Relaxed point defects in FePtNi (Cmmm)

Each is one defect in a periodic cell, named by the atoms that it adds and removes. Nearby atoms may have rearranged, and its site needn't be the most stable one. Unless it was free, the lattice is the bulk crystal's, which may come from another functional.

One Fe vacancy (Fe23Ni24Pt24, net moment 102 μB), relaxed in r2SCAN:
71
Lattice="-5.6155 5.6116 -7.3339 -5.6155 -5.6116 -7.3339 -22.462 0 -14.6679" pbc="T T T"
Pt -31.892 0 -27.47
Fe -29.865 0 -25.684
Ni -28.077 0 -23.84
Fe -26.317 0 -22.002
Ni -22.466 0 -22.002
Pt -24.27 -3.772 -20.199
Pt -26.268 -1.881 -20.188
Ni -22.466 -1.873 -20.177
Pt -24.282 0 -20.178
Pt -20.654 0 -20.179
Pt -26.268 1.881 -20.188
Ni -22.466 1.873 -20.177
Pt -24.27 3.772 -20.199
Fe -24.243 -1.905 -18.366
Fe -24.243 1.905 -18.366
Ni -22.461 -3.748 -18.334
Fe -20.691 -1.874 -18.336
Ni -22.473 0 -18.341
Fe -18.634 0 -18.32
Fe -20.691 1.874 -18.336
Ni -22.461 3.748 -18.334
Pt -20.652 -3.731 -16.482
Ni -22.468 -1.874 -16.495
Pt -18.654 -1.84 -16.471
Pt -20.661 0 -16.533
Ni -16.849 0 -16.493
Pt -18.654 1.84 -16.471
Ni -22.468 1.874 -16.495
Pt -20.652 3.731 -16.482
Fe -18.613 -3.724 -14.668
Fe -15.09 -3.726 -14.668
Ni -16.839 -1.874 -14.668
Fe -20.636 -1.801 -14.668
Ni -22.455 0 -14.668
Fe -15.081 0 -14.668
Fe -20.636 1.801 -14.668
Ni -16.839 1.874 -14.668
Fe -18.613 3.724 -14.668
Fe -15.09 3.726 -14.668
Pt -13.047 -3.743 -12.836
Pt -15.035 -1.871 -12.831
Ni -11.237 -1.874 -12.841
Ni -16.849 0 -12.843
Pt -13.045 0 -12.821
Pt -15.035 1.871 -12.831
Ni -11.237 1.874 -12.841
Pt -13.047 3.743 -12.836
Ni -11.23 -3.748 -11.002
Fe -13.012 -1.905 -10.97
Fe -9.46 -1.874 -10.999
Fe -15.076 0 -10.997
Ni -11.242 0 -10.995
Fe -13.012 1.905 -10.97
Fe -9.46 1.874 -10.999
Ni -11.23 3.748 -11.002
Pt -9.419 -3.741 -9.171
Ni -11.235 -1.873 -9.159
Pt -7.431 -1.868 -9.166
Pt -13.051 0 -9.158
Pt -9.423 0 -9.156
Ni -11.235 1.873 -9.159
Pt -7.431 1.868 -9.166
Pt -9.419 3.741 -9.171
Fe -7.398 -3.752 -7.334
Ni -5.626 -1.875 -7.334
Fe -7.382 0 -7.334
Ni -5.626 1.875 -7.334
Fe -7.398 3.752 -7.334
Ni -5.615 0 -5.495
Fe -3.845 0 -3.67
Pt -1.814 0 -1.847
